Relaxed point defects in Cd4OS3 (Pmn21)

Each is one defect in a periodic cell, named by the atoms that it adds and removes. Nearby atoms may have rearranged, and its site needn't be the most stable one. Unless it was free, the lattice is the bulk crystal's, which may come from another functional.

Na in place of one Cd atom (Cd23NaO6S18, charge +1), relaxed in r2SCAN:
48
Lattice="0 6.9588 -6.5066 8.0312 0 -6.5066 -8.0312 -6.9588 -6.5066" pbc="T T T"
Cd -0.068 -1.212 -16.577
Cd 2.035 1.741 -16.391
S -0.16 1.119 -15.531
Cd -3.961 1.24 -13.324
Cd 4.01 1.173 -13.296
Cd -1.876 -2.227 -13.22
Cd 1.84 -2.191 -13.104
Cd -0.002 -6.044 -12.992
Cd 0.065 0.862 -13.003
Cd 6.174 4.728 -12.87
O -0.033 -1.236 -12.626
S -1.935 -4.589 -12.272
S -3.995 -1.075 -12.31
S 2.001 2.339 -12.316
S -1.912 2.258 -12.202
Na -0.261 -1.603 -10.532
Cd 6.008 2.212 -9.854
Cd -2.609 2.4 -9.866
Cd -2.31 -4.622 -9.771
Cd -3.931 -1.005 -9.771
Cd 2.363 2.239 -9.778
Cd 3.905 6.095 -9.759
Cd -5.841 -4.705 -9.729
Cd 4.067 -0.794 -9.714
S 5.903 4.641 -9.207
S -6.032 -2.255 -9.116
O -4.042 -5.762 -9.009
O -4.115 1.133 -9.016
O 4.195 1.281 -9.047
S 1.982 4.594 -8.992
S -2.059 -2.315 -8.855
S 0.681 0.424 -8.918
S -2.118 4.628 -8.93
S 1.735 -1.406 -8.833
Cd 4.084 1.298 -6.845
Cd -1.865 -2.231 -6.38
Cd 0.114 0.84 -6.397
Cd 1.834 4.742 -6.439
Cd 1.824 -2.174 -6.342
S -1.919 2.232 -5.914
S -6.006 -4.615 -5.773
S 4.022 -1.02 -5.78
S 2.05 2.313 -5.752
O -0.005 5.783 -5.782
O -0.039 -1.222 -5.651
S -4.062 -1.105 -5.704
Cd -0.053 -1.29 -3.463
S 0.059 1.048 -2.513

Na in place of one Cd atom (Cd23NaO6S18, charge +3), loosely relaxed in r2SCAN:
48
Lattice="0 6.9588 -6.5066 8.0312 0 -6.5066 -8.0312 -6.9588 -6.5066" pbc="T T T"
Cd -0.025 -1.193 -16.494
Cd 1.995 1.738 -16.195
S -2.119 -2.26 -15.634
S -0.214 1.07 -15.378
Cd 4.061 1.274 -13.351
Cd -4.129 1.24 -13.315
Cd -2.66 -2.481 -13.247
Cd -0.046 -6.035 -13.056
Cd 2.507 -2.346 -13.098
Cd 0.042 1.112 -12.872
Cd 6.141 4.794 -12.827
S 2.069 2.507 -12.465
S -2.079 2.329 -12.294
S -1.961 -4.593 -12.161
S -4.303 -0.993 -12.22
S 1.892 -4.557 -12.125
O 0.386 -0.502 -11.351
Na -0.064 -2.737 -11.002
Cd 2.403 2.128 -9.967
S 0.72 -0.032 -9.855
Cd -2.661 2.463 -9.919
Cd -5.898 -4.678 -9.764
Cd 5.972 2.255 -9.766
Cd 3.846 6.084 -9.773
Cd -3.842 -1.004 -9.722
Cd -2.388 -4.629 -9.592
Cd 4.226 -0.824 -9.644
S 1.846 -1.637 -9.136
O -4.145 -5.774 -8.986
S -1.839 -2.25 -9.049
S -5.985 -2.249 -9.005
O -4.09 1.129 -9.041
O 4.171 1.261 -9.009
S 2.043 4.449 -8.995
S -2.009 4.586 -8.872
Cd 4.062 1.276 -6.827
Cd -1.732 -2.21 -6.575
Cd 1.841 -2.026 -6.559
Cd 1.615 4.728 -6.507
Cd 0.021 0.905 -5.919
S 3.99 -0.988 -5.784
S -1.956 2.341 -5.809
S 2.022 2.333 -5.805
O 0.016 -1.214 -5.686
S -3.769 -0.943 -5.678
O -0.07 5.86 -5.688
Cd 0.036 -1.439 -3.487
S 0.04 0.979 -2.572

Na in place of one Cd atom (Cd23NaO6S18, charge +2, atomic moments summing to 0.7 μB), loosely relaxed in r2SCAN:
48
Lattice="0 6.9588 -6.5066 8.0312 0 -6.5066 -8.0312 -6.9588 -6.5066" pbc="T T T"
Cd -0.079 -1.158 -16.607
Cd 2.043 1.599 -16.41
S -2.114 -2.248 -15.665
S -0.161 1.143 -15.488
Cd 3.992 1.153 -13.353
Cd 1.826 -2.183 -13.297
Cd -4.046 1.273 -13.34
Cd -1.884 -2.195 -13.145
Cd -0.022 -6.017 -13.019
Cd 0.008 0.786 -12.946
Cd 6.134 4.739 -12.862
O 0.004 -1.301 -12.532
S -4.048 -1.057 -12.377
S -1.952 2.262 -12.277
S 1.972 2.258 -12.301
S -1.958 -4.584 -12.246
Na 0.199 -2.279 -10.603
Cd -2.671 2.432 -9.957
Cd -3.821 -1.02 -9.857
Cd 4.147 -0.722 -9.855
Cd -5.87 -4.71 -9.817
Cd 2.423 2.297 -9.803
Cd 5.999 2.295 -9.803
Cd -2.318 -4.565 -9.722
Cd 3.91 6.134 -9.725
S -5.983 -2.235 -9.265
O -4.084 1.094 -9.058
O -4.07 -5.705 -9.03
S -1.853 -2.201 -8.982
O 4.197 1.29 -9.042
S 1.956 4.627 -9.032
S -2.213 4.613 -8.909
S 0.755 0.428 -8.78
S 1.851 -1.238 -8.627
Cd 4.092 1.287 -6.835
Cd -1.882 -2.25 -6.492
Cd 1.783 4.758 -6.47
Cd -0.007 0.829 -6.203
Cd 1.758 -2.247 -6.117
S -2.007 2.256 -5.867
S 1.991 2.3 -5.856
S -4.089 -1.148 -5.79
S 3.958 -1.032 -5.774
O -0.047 5.806 -5.811
S -6.063 -4.555 -5.742
O -0.11 -1.254 -5.601
Cd -0.151 -1.309 -3.398
S 0.042 1.065 -2.543

Na in place of one Cd atom (Cd47NaO12S36, charge -1), relaxed in r2SCAN:
96
Lattice="8.0312 6.9588 -6.5066 -8.0312 6.9588 -6.5066 0 13.9175 6.5066" pbc="T T T"
Na 0.001 19.629 -10.301
Cd 0.002 12.692 -10.096
S 0.004 15.001 -9.06
S -2.028 11.629 -9.033
S 2.033 11.63 -9.033
S 0.006 21.948 -9.022
Cd -4.027 8.209 -6.835
Cd 4.035 8.209 -6.835
Cd -4.009 15.167 -6.837
Cd 4.018 15.164 -6.838
Cd 0.003 7.844 -6.503
Cd -1.846 11.699 -6.489
Cd 1.85 11.7 -6.489
Cd 0.003 14.806 -6.522
Cd -1.829 18.64 -6.507
Cd 1.83 18.638 -6.512
Cd 0.004 21.746 -6.529
S -6.051 9.265 -5.781
S -1.982 9.259 -5.794
S 1.988 9.259 -5.795
S 6.057 9.264 -5.779
O 0.002 12.713 -5.799
S -4.019 12.842 -5.804
S 4.025 12.841 -5.803
S -1.973 16.204 -5.766
S 1.981 16.202 -5.767
O 0.002 19.666 -5.765
S -1.977 23.17 -5.763
S 1.984 23.17 -5.762
O 0.002 26.63 -5.801
Cd 0.003 5.729 -3.581
Cd 0.002 12.686 -3.588
Cd 0.003 19.631 -3.57
Cd -4.026 6.084 -3.274
Cd 4.032 6.087 -3.275
Cd -4.012 19.995 -3.25
Cd 4.018 19.994 -3.252
Cd -5.842 9.237 -3.221
Cd -2.191 9.215 -3.248
Cd 2.2 9.218 -3.25
Cd 5.851 9.24 -3.217
Cd -4.064 13.014 -3.244
Cd 4.069 13.016 -3.244
Cd -5.894 16.124 -3.23
Cd -2.187 16.138 -3.236
Cd 2.197 16.14 -3.238
Cd 5.907 16.122 -3.229
Cd -2.175 23.114 -3.232
Cd 2.184 23.114 -3.232
S -2.048 4.659 -2.582
S 2.056 4.66 -2.583
S 0.005 8.066 -2.607
O -4.008 8.161 -2.543
O 4.015 8.164 -2.543
S -5.995 11.616 -2.494
S -2.028 11.641 -2.534
S 2.034 11.643 -2.534
S 5.999 11.622 -2.49
S 0.005 15.004 -2.544
O -4.024 15.122 -2.543
O 4.033 15.123 -2.543
S -5.986 18.583 -2.53
S -2.033 18.576 -2.52
S 2.04 18.577 -2.52
S 5.993 18.583 -2.532
S 0.004 21.952 -2.536
O -4.015 22.088 -2.538
O 4.022 22.087 -2.538
Cd -4.031 15.142 -0.338
Cd 4.037 15.143 -0.338
Cd 0.004 7.841 -0.063
Cd 0.003 0.894 0.001
Cd -1.825 4.735 -0.035
Cd 1.833 4.737 -0.037
Cd -1.843 11.676 0.007
Cd 1.846 11.677 0.007
Cd 0.003 14.786 -0.012
Cd -6.197 18.632 0.002
Cd -1.839 18.637 0.016
Cd 1.842 18.638 0.016
Cd 6.201 18.631 0.002
O 0.003 5.759 0.508
S -1.97 9.251 0.718
S 1.977 9.253 0.717
O 0.001 12.701 0.712
S -4.011 12.839 0.724
S 4.012 12.841 0.725
S -1.98 16.198 0.705
S 1.985 16.199 0.705
O 0.001 19.667 0.708
S -4.019 19.8 0.693
S 4.024 19.8 0.693
Cd 0.003 12.662 2.922
Cd -2.173 16.141 3.245
Cd 2.181 16.142 3.244
S 0.004 14.99 3.957

Sb in place of one S atom (Cd24O6S17Sb, charge +1), loosely relaxed in r2SCAN:
48
Lattice="0 6.9588 -6.5066 8.0312 0 -6.5066 -8.0312 -6.9588 -6.5066" pbc="T T T"
Cd -0.573 -1.354 -16.946
Cd 2.543 2.332 -16.494
S -2.141 -2.402 -15.395
Sb 0.483 0.798 -15.411
Cd -3.916 1.219 -13.35
Cd 4.014 1.32 -13.366
Cd 6.098 4.729 -13.227
Cd 0.07 -6.018 -13.042
Cd 1.781 -2.105 -12.99
Cd -1.846 -2.197 -12.855
Cd 0.051 0.9 -12.668
S -1.931 -4.67 -12.293
S -4.03 -1.049 -12.226
S -1.968 2.319 -12.231
O -0.035 -1.231 -12.098
S 2.075 2.364 -12.148
Cd -0.086 -1.401 -9.906
Cd 3.92 -0.828 -9.851
Cd -5.841 -5.059 -9.834
Cd -2.133 -4.986 -9.814
Cd 5.816 2.199 -9.814
Cd -3.984 -0.866 -9.687
Cd -1.974 2.23 -9.693
Cd 3.967 5.939 -9.743
Cd 2.213 2.26 -9.646
O -4.002 -5.853 -9.05
S -2.163 -2.538 -9.008
S 2.068 -2.326 -9.019
S -6.392 -1.526 -9.011
S 0.095 0.979 -9.011
O -3.806 1.227 -9.048
O 4.035 1.196 -9.011
S 1.938 4.68 -8.974
Cd 4.049 1.25 -6.819
Cd -1.848 -2.228 -6.471
Cd 1.849 -2.229 -6.482
Cd 0.02 0.907 -6.478
Cd 1.847 4.789 -6.447
S -5.968 -4.555 -6
O -0.081 5.762 -5.991
S -4.021 -1.025 -5.87
O 0.003 -1.192 -5.814
S 4.027 -1.058 -5.77
S -1.941 2.359 -5.815
S 2.018 2.351 -5.756
Cd -0.032 -1.234 -3.609
S -2.113 -2.259 -2.686
S -0.025 1.105 -2.569

Sb in place of one S atom (Cd24O6S17Sb, charge +3), loosely relaxed in r2SCAN:
48
Lattice="0 6.9588 -6.5066 8.0312 0 -6.5066 -8.0312 -6.9588 -6.5066" pbc="T T T"
Cd 2.769 2.623 -16.479
Sb 0.025 0.007 -15.717
S -1.673 -1.815 -15.535
Cd -3.963 1.248 -13.291
Cd 4.075 1.318 -13.329
Cd 6.049 4.855 -13.273
Cd 1.822 -2.16 -12.961
Cd 0.054 0.877 -13.024
Cd -1.788 -2.195 -12.942
Cd -0.01 -6.249 -12.304
S -2.006 -4.627 -12.276
S -3.986 -1.079 -12.3
S -1.914 2.291 -12.323
S 2.008 2.31 -12.337
O 0.003 -1.196 -12.196
Cd -0.096 -1.219 -10.025
Cd -2.752 -4.291 -9.948
Cd 4.155 6.122 -9.855
Cd -4.033 -0.752 -9.789
Cd -1.952 2.199 -9.785
Cd 2.161 2.274 -9.829
Cd 3.786 -0.845 -9.735
Cd 5.816 1.816 -9.701
Cd -6.054 -5.166 -9.583
S 2.155 4.728 -9.182
S -6.305 -1.798 -9.071
O -4.063 -5.726 -9.013
O -3.863 1.301 -9.023
S 1.89 -2.293 -8.927
S -2.147 -2.173 -8.888
S 0.109 1.082 -8.942
O 3.909 1.235 -8.95
Cd 3.915 1.321 -6.751
Cd 1.949 4.832 -6.716
Cd 1.753 -2.205 -6.371
Cd 0.003 0.905 -6.446
Cd -1.878 -2.191 -6.313
O -0.021 5.487 -5.976
S -6.047 -4.623 -5.815
S -4.059 -0.982 -5.768
S 3.963 -1.014 -5.843
O -0.04 -1.132 -5.666
S -1.91 2.452 -5.597
S 1.901 2.441 -5.522
Cd -0.029 4.034 -4.326
Cd -0.018 -1.193 -3.451
S -2.173 -2.286 -2.727
S -0.127 1.031 -2.099

Sb in place of one S atom (Cd24O6S17Sb, charge +2, atomic moments summing to 0.5 μB), loosely relaxed in r2SCAN:
48
Lattice="0 6.9588 -6.5066 8.0312 0 -6.5066 -8.0312 -6.9588 -6.5066" pbc="T T T"
Cd 2.498 2.394 -16.398
Sb 0.35 0.311 -15.791
S -1.831 -2.22 -15.527
Cd -3.942 1.233 -13.277
Cd 4.082 1.349 -13.314
Cd 6.06 4.791 -13.236
Cd 0.052 0.87 -13.071
Cd -1.757 -2.211 -12.965
Cd 1.844 -2.133 -12.922
Cd 0.012 -6.214 -12.563
S -3.961 -1.095 -12.286
S -1.897 2.293 -12.327
S 1.994 2.32 -12.312
S -2.001 -4.649 -12.248
O 0.006 -1.181 -12.187
Cd -0.058 -1.214 -10.008
Cd -2.692 -4.412 -9.898
Cd -3.996 -0.793 -9.761
Cd -2.029 2.213 -9.794
Cd 2.115 2.263 -9.801
Cd 4.203 6.022 -9.838
Cd 3.87 -0.809 -9.728
Cd -6.048 -5.221 -9.558
Cd 5.705 2.25 -9.566
S 2.102 4.735 -9.19
O -4.06 -5.81 -9.004
S 1.955 -2.31 -8.98
S -6.288 -1.744 -9.014
O -3.88 1.27 -9.017
S -2.107 -2.246 -8.909
S 0.047 1.086 -8.928
O 3.885 1.255 -8.924
Cd 3.895 1.322 -6.726
Cd 1.971 4.822 -6.717
Cd 1.759 -2.206 -6.428
Cd -0.03 0.942 -6.415
Cd -1.882 -2.191 -6.335
O 0.001 5.519 -5.997
S -6.027 -4.598 -5.888
S -4.034 -0.965 -5.766
S 3.964 -1.021 -5.84
O -0.034 -1.133 -5.712
S -1.939 2.442 -5.605
S 1.887 2.462 -5.49
Cd 0.017 4.215 -4.244
Cd -0.058 -1.179 -3.498
S -2.156 -2.292 -2.698
S -0.206 1.046 -2.219

Sb in place of one S atom (Cd48O12S35Sb, charge -1), loosely relaxed in r2SCAN:
96
Lattice="8.0312 6.9588 -6.5066 -8.0312 6.9588 -6.5066 0 13.9175 6.5066" pbc="T T T"
Cd 0.001 12.519 -10.145
Cd 0.002 19.596 -10.092
Sb -0.002 14.988 -9.05
S 0.002 21.939 -9.071
S -2.065 11.511 -9.033
S 2.068 11.512 -9.03
Cd -3.949 15.198 -6.852
Cd 3.951 15.198 -6.855
Cd -3.989 8.197 -6.839
Cd 3.994 8.199 -6.839
Cd 0.002 7.841 -6.524
Cd -1.806 11.689 -6.511
Cd 1.808 11.689 -6.51
Cd -1.835 18.619 -6.521
Cd 1.837 18.617 -6.52
Cd 0.002 21.733 -6.54
Cd 0.002 14.765 -6.367
S -6.007 9.314 -5.86
S 6.011 9.314 -5.855
O 0.001 26.555 -5.868
S -1.965 9.251 -5.774
S 1.969 9.251 -5.772
S -3.982 12.867 -5.819
S 3.984 12.868 -5.819
O 0.002 19.652 -5.804
S -1.971 23.147 -5.795
S 1.973 23.147 -5.795
O 0.001 12.646 -5.676
S -1.983 16.244 -5.671
S 1.988 16.243 -5.671
Cd 0.001 5.734 -3.561
Cd 0.002 19.622 -3.599
Cd 0.002 12.647 -3.489
Cd -5.748 9.282 -3.302
Cd 5.751 9.281 -3.297
Cd -3.957 13.094 -3.29
Cd 3.962 13.095 -3.29
Cd -2.198 23.038 -3.264
Cd 2.202 23.041 -3.264
Cd -4.087 6.106 -3.236
Cd 4.091 6.107 -3.236
Cd -2.126 9.207 -3.239
Cd 2.13 9.207 -3.237
Cd -5.844 16.124 -3.238
Cd 5.848 16.123 -3.237
Cd -2.167 16.204 -3.156
Cd 2.171 16.205 -3.156
Cd -4.014 19.966 -3.248
Cd 4.017 19.966 -3.248
S -2.057 4.7 -2.556
S 2.061 4.701 -2.557
S -5.994 18.558 -2.551
S 5.996 18.558 -2.553
S 0.002 21.937 -2.556
S 0.002 8.036 -2.505
O -3.947 8.193 -2.543
O 3.951 8.191 -2.54
S -2.051 11.626 -2.474
S 2.056 11.627 -2.473
S -5.933 11.719 -2.542
S 5.938 11.718 -2.542
S 0.002 15 -2.503
O -3.996 15.153 -2.498
O 4 15.153 -2.497
S -2.016 18.623 -2.458
S 2.02 18.624 -2.456
O -4.035 22.048 -2.539
O 4.038 22.048 -2.539
Cd -4.001 15.142 -0.293
Cd 4.004 15.141 -0.293
Cd -1.852 4.781 -0.022
Cd 1.855 4.781 -0.023
Cd 0.001 7.859 0.033
Cd 0.002 14.807 0.03
Cd -6.175 18.621 -0.018
Cd 6.177 18.621 -0.019
Cd -1.838 11.672 0.066
Cd 1.84 11.672 0.066
Cd -1.846 18.648 0.084
Cd 1.85 18.647 0.087
Cd 0.002 0.88 0.158
O 0.001 5.759 0.709
S -2.005 9.234 0.734
S 2.006 9.234 0.733
O 0.001 12.713 0.746
S -4.024 12.825 0.727
S 4.026 12.825 0.728
O 0.001 19.681 0.74
S -4.034 19.805 0.724
S 4.037 19.806 0.724
S -1.977 16.209 0.78
S 1.981 16.208 0.781
Cd 0.002 12.71 2.96
Cd -2.154 16.156 3.337
Cd 2.156 16.156 3.339
S 0.001 14.988 4.061

Sb in place of one S atom (Cd48O12S35Sb, atomic moments summing to 0.5 μB), relaxed in r2SCAN:
96
Lattice="8.0312 6.9588 -6.5066 -8.0312 6.9588 -6.5066 0 13.9175 6.5066" pbc="T T T"
Cd -0.008 12.4 -10.29
Cd 0.003 19.576 -10.101
S 0.002 21.898 -9.064
S -2.03 11.598 -9.023
S 2.022 11.607 -9.025
Sb 0.012 14.916 -9.03
Cd -3.99 8.182 -6.863
Cd 3.997 8.184 -6.861
Cd -3.98 15.154 -6.855
Cd 3.987 15.155 -6.858
Cd 0.002 7.825 -6.537
Cd -6.184 11.699 -6.529
Cd -1.811 11.687 -6.478
Cd 1.815 11.691 -6.478
Cd 6.188 11.698 -6.527
Cd -1.83 18.605 -6.526
Cd 1.836 18.603 -6.525
Cd 0.002 21.731 -6.525
Cd 0.003 14.816 -6.287
S -6.026 9.266 -5.865
S 6.033 9.264 -5.859
O -0.002 26.554 -5.939
S -1.969 9.243 -5.797
S 1.972 9.246 -5.8
S -4.004 12.834 -5.81
S 4.008 12.835 -5.811
O 0.003 19.641 -5.815
S -1.962 23.163 -5.791
S 1.966 23.163 -5.787
O 0.001 12.675 -5.694
S -2.023 16.227 -5.685
S 2.031 16.228 -5.685
Cd -0.003 5.677 -3.588
Cd 0.003 19.611 -3.607
Cd 0.004 12.646 -3.492
Cd -5.672 9.175 -3.352
Cd -4.036 6.064 -3.266
Cd 4.032 6.06 -3.265
Cd -2.097 9.185 -3.255
Cd 2.11 9.186 -3.258
Cd 5.69 9.163 -3.342
Cd -4.01 13.029 -3.269
Cd 4.019 13.027 -3.27
Cd -5.857 16.099 -3.26
Cd 5.864 16.098 -3.26
Cd -3.999 19.971 -3.286
Cd 3.998 19.975 -3.288
Cd -2.181 23.083 -3.257
Cd 2.186 23.088 -3.251
Cd -2.198 16.166 -3.155
Cd 2.208 16.164 -3.156
S -2.053 4.648 -2.552
S 2.048 4.645 -2.554
S -5.977 11.58 -2.559
S 5.984 11.577 -2.56
S -5.984 18.547 -2.601
S 5.982 18.547 -2.607
S 0.003 21.94 -2.569
O -4.008 22.058 -2.563
O 4.015 22.058 -2.562
S 0.006 7.981 -2.524
O -3.908 8.142 -2.548
O 3.919 8.138 -2.547
S -2.054 11.604 -2.503
S 2.061 11.603 -2.503
S 0.003 15 -2.539
O -4.028 15.1 -2.51
O 4.037 15.097 -2.51
S -2.024 18.6 -2.494
S 2.028 18.598 -2.493
Cd -4.025 15.14 -0.304
Cd 4.029 15.137 -0.304
Cd -6.156 18.607 -0.086
Cd 6.152 18.609 -0.093
Cd 0.003 0.868 0.038
Cd 0.004 7.827 0.018
Cd -1.841 11.654 0.038
Cd 1.843 11.653 0.037
Cd 0.003 14.783 -0.008
Cd -1.844 18.634 0.045
Cd 1.844 18.632 0.047
O 0.002 5.729 0.704
S -1.986 9.218 0.716
S 1.993 9.219 0.716
O 0.002 12.691 0.704
S -4.028 12.814 0.69
S 4.032 12.813 0.691
S -1.98 16.194 0.734
S 1.985 16.193 0.734
O 0 19.665 0.717
S -4.035 19.791 0.702
S 4.035 19.793 0.702
Cd 0 12.673 2.915
Cd -2.167 16.126 3.277
Cd 2.172 16.124 3.276
S 0.001 14.968 3.985

P in place of one S atom (Cd24O6PS17, charge +1), loosely relaxed in r2SCAN:
48
Lattice="0 6.9588 -6.5066 8.0312 0 -6.5066 -8.0312 -6.9588 -6.5066" pbc="T T T"
Cd -0.024 -1.209 -16.633
Cd 2.254 2.196 -16.255
S -2.107 -2.263 -15.584
S 0.016 1.059 -15.508
Cd -1.399 -2.371 -13.249
Cd 4.082 1.253 -13.244
Cd 0.021 -6.185 -13.085
Cd 2.011 -1.894 -12.991
Cd 0.022 0.933 -12.999
Cd 6.046 4.669 -13
S -1.895 -4.632 -12.382
O 0.091 -1.192 -12.253
S -1.926 2.304 -12.241
S 2.022 2.272 -12.25
S -4.63 -0.558 -12.126
P -5.751 1.334 -12.134
Cd -0.027 -1.226 -10.027
Cd -2.047 -4.723 -9.873
Cd -5.911 -4.768 -9.798
Cd 3.948 6.138 -9.752
Cd -2.199 2.202 -9.695
Cd 5.825 2.226 -9.745
Cd 2.179 2.253 -9.714
Cd -4.109 -0.905 -9.644
Cd 4.008 -0.9 -9.647
O -3.955 -5.653 -9.221
S -2.098 -2.309 -9.075
S 2.008 -2.348 -9.068
S 0.01 1.083 -9.044
O 4.003 1.206 -9.025
S -2.043 4.635 -9.026
S 2.023 4.687 -9.024
S -6.101 -2.376 -8.911
O -3.981 1.164 -8.916
Cd -3.917 -5.084 -7.145
Cd 4.038 1.272 -6.828
Cd -1.722 -2.258 -6.539
Cd 1.862 -2.27 -6.507
Cd 0.064 0.879 -6.508
Cd 1.657 4.719 -6.525
O 0.053 -1.208 -5.805
S 3.96 -1.033 -5.788
S 2.021 2.343 -5.804
O -0.18 5.668 -5.789
S -3.857 -1.096 -5.697
S -1.91 2.27 -5.743
Cd -0.023 -1.269 -3.596
S -0.039 1.061 -2.588

P in place of one S atom (Cd24O6PS17, charge +3), loosely relaxed in r2SCAN:
48
Lattice="0 6.9588 -6.5066 8.0312 0 -6.5066 -8.0312 -6.9588 -6.5066" pbc="T T T"
Cd -0.189 -0.968 -16.963
Cd 2.421 2.599 -16.398
S -1.936 -2.051 -15.544
O 2.824 0.675 -15.363
P 1.361 -0.084 -15.2
Cd -3.968 1.195 -13.329
Cd 6.091 4.664 -13.172
Cd -0.058 -6.076 -13.115
Cd 3.86 1.203 -13.102
Cd -1.788 -2.226 -13.006
Cd 0.235 0.694 -12.995
Cd 1.86 -2.373 -12.724
S -1.79 2.208 -12.625
S -4.016 -1.13 -12.353
S -1.923 -4.637 -12.213
O 0.019 -1.33 -12.155
S 1.908 2.404 -12.177
Cd -1.417 2.479 -10.18
Cd 0.021 -1.247 -9.995
Cd -2.619 -4.428 -9.869
Cd -4.006 -1.086 -9.903
Cd -6.024 -4.875 -9.813
Cd 5.782 2.5 -9.828
Cd 4.032 6.144 -9.806
Cd 4.008 -0.728 -9.729
Cd 2.252 2.347 -9.659
S 2.013 4.804 -9.109
O -4.145 -5.667 -9.029
S 0.152 1.053 -8.972
O 4.086 1.332 -9.015
S -2.034 -2.214 -8.942
S 2.072 -2.204 -8.892
S -6.106 -2.159 -8.781
Cd 4.048 1.321 -6.814
Cd 1.815 4.756 -6.607
Cd -1.814 -2.187 -6.404
Cd -0.022 0.952 -6.435
Cd 1.862 -2.12 -6.334
O -0.087 5.725 -6.048
S -2.066 2.294 -5.852
S 4.074 -0.996 -5.821
S 1.991 2.378 -5.773
S -6.039 -4.832 -5.746
S -4.028 -1.134 -5.728
O -0.014 -1.134 -5.743
Cd -0.07 -1.102 -3.531
S -2.111 -2.342 -2.681
S -0.175 1.221 -2.562

P in place of one S atom (Cd24O6PS17, charge +2, atomic moments summing to 0.5 μB), loosely relaxed in r2SCAN:
48
Lattice="0 6.9588 -6.5066 8.0312 0 -6.5066 -8.0312 -6.9588 -6.5066" pbc="T T T"
Cd -0.364 -1.428 -16.84
Cd 2.395 2.242 -16.371
S -2.085 -2.333 -15.417
P 0.81 0.488 -15.327
Cd 4.081 1.298 -13.378
Cd -3.974 1.178 -13.325
Cd 6.13 4.716 -13.167
Cd 0.063 -6.075 -12.984
Cd -1.826 -2.261 -12.88
Cd -0.002 0.822 -12.896
Cd 1.843 -2.179 -12.787
S -1.953 -4.727 -12.254
S -4.03 -1.124 -12.277
S -1.952 2.257 -12.336
S 2.01 2.277 -12.317
O -0.036 -1.253 -12.151
Cd -0.033 -1.305 -9.956
Cd -2.645 -4.54 -9.915
Cd 3.943 -0.855 -9.789
Cd -3.851 -0.755 -9.801
Cd 2.175 2.236 -9.788
Cd 5.758 2.241 -9.816
Cd -1.991 2.269 -9.779
Cd 4.001 5.963 -9.796
O -3.808 1.284 -9.066
O -4.101 -5.839 -9.035
S 2.037 -2.362 -9.05
S 0.075 1.034 -9.027
O 3.987 1.214 -9.039
S 1.991 4.662 -9.041
S -2.104 -2.354 -8.949
S -6.203 -1.366 -8.816
Cd 4.015 1.217 -6.852
Cd 1.828 -2.257 -6.51
Cd 0.028 0.888 -6.507
Cd 1.847 4.725 -6.528
Cd -1.84 -2.24 -6.39
S -6.005 -4.634 -5.888
O -0.029 5.723 -5.895
O 0.018 -1.198 -5.8
S 4.012 -1.088 -5.806
S -3.99 -1.024 -5.811
S -1.918 2.346 -5.789
S 2.02 2.327 -5.722
Cd -0.024 -1.245 -3.6
Cd 2.023 1.758 -3.322
S -2.085 -2.262 -2.638
S -0.153 1.067 -2.483

P in place of one S atom (Cd48O12PS35, charge -1), relaxed in r2SCAN:
96
Lattice="8.0312 6.9588 -6.5066 -8.0312 6.9588 -6.5066 0 13.9175 6.5066" pbc="T T T"
Cd -0.001 12.734 -10.092
Cd 0.001 19.599 -10.085
S -2.032 11.565 -9.052
S 2.034 11.569 -9.054
P 0.001 14.976 -9.07
S 0 21.939 -9.069
Cd 3.968 15.179 -6.852
Cd -4.014 8.194 -6.836
Cd 4.014 8.195 -6.837
Cd -3.969 15.177 -6.848
Cd 0.001 14.752 -6.603
Cd 0.001 7.833 -6.517
Cd -6.186 11.694 -6.505
Cd -1.823 11.68 -6.523
Cd 1.824 11.682 -6.525
Cd 6.186 11.697 -6.506
Cd -1.835 18.608 -6.519
Cd 1.834 18.608 -6.521
Cd 0.001 21.731 -6.533
S -1.976 9.244 -5.787
S 1.977 9.247 -5.787
S -6.028 9.274 -5.799
S 6.029 9.276 -5.801
O 0 12.677 -5.762
S -4 12.847 -5.817
S 4 12.85 -5.818
O 0 19.647 -5.805
S -1.977 23.144 -5.795
S 1.978 23.145 -5.795
O 0 26.599 -5.825
S -1.953 16.202 -5.737
S 1.955 16.204 -5.738
Cd 0.001 5.727 -3.573
Cd 0.002 12.669 -3.573
Cd 0.001 19.612 -3.598
Cd -4 13.041 -3.28
Cd 4.002 13.043 -3.28
Cd -4.017 19.971 -3.254
Cd 4.019 19.973 -3.254
Cd -2.183 23.071 -3.255
Cd 2.185 23.073 -3.255
Cd -4.058 6.087 -3.244
Cd 4.06 6.085 -3.241
Cd -5.919 9.156 -3.22
Cd -2.182 9.194 -3.248
Cd 2.185 9.194 -3.248
Cd 5.921 9.157 -3.218
Cd -5.85 16.134 -3.246
Cd 5.852 16.135 -3.247
Cd -2.17 16.152 -3.222
Cd 2.172 16.154 -3.223
S 0.001 21.93 -2.553
S -2.046 4.681 -2.541
S 2.047 4.68 -2.541
S 0.001 8.047 -2.542
O -4.004 8.177 -2.548
O 4.006 8.176 -2.545
S -5.963 11.638 -2.548
S -2.037 11.624 -2.514
S 2.039 11.624 -2.513
S 5.964 11.64 -2.546
S 0.001 14.987 -2.52
O -4.009 15.124 -2.529
O 4.011 15.126 -2.53
S -5.996 18.564 -2.527
S -2.031 18.581 -2.504
S 2.032 18.583 -2.503
S 5.997 18.564 -2.528
O -4.022 22.058 -2.542
O 4.025 22.06 -2.543
Cd -4.009 15.136 -0.322
Cd 4.01 15.135 -0.323
Cd 0 7.837 -0.003
Cd -1.838 11.668 0.025
Cd 1.838 11.668 0.026
Cd 0.001 14.794 0.016
Cd -6.195 18.628 0.016
Cd -1.845 18.636 0.039
Cd 1.845 18.635 0.04
Cd 6.194 18.628 0.016
Cd 0.002 0.891 0.071
O 0.001 5.749 0.712
S -1.995 9.232 0.72
S 1.994 9.233 0.722
O 0 12.699 0.73
S -4.022 12.819 0.714
S 4.022 12.819 0.715
O 0 19.663 0.722
S -4.025 19.794 0.716
S 4.026 19.795 0.717
S -1.984 16.201 0.752
S 1.985 16.201 0.752
Cd 0 12.682 2.943
Cd -2.168 16.151 3.301
Cd 2.171 16.151 3.302
S 0.001 14.986 4.002
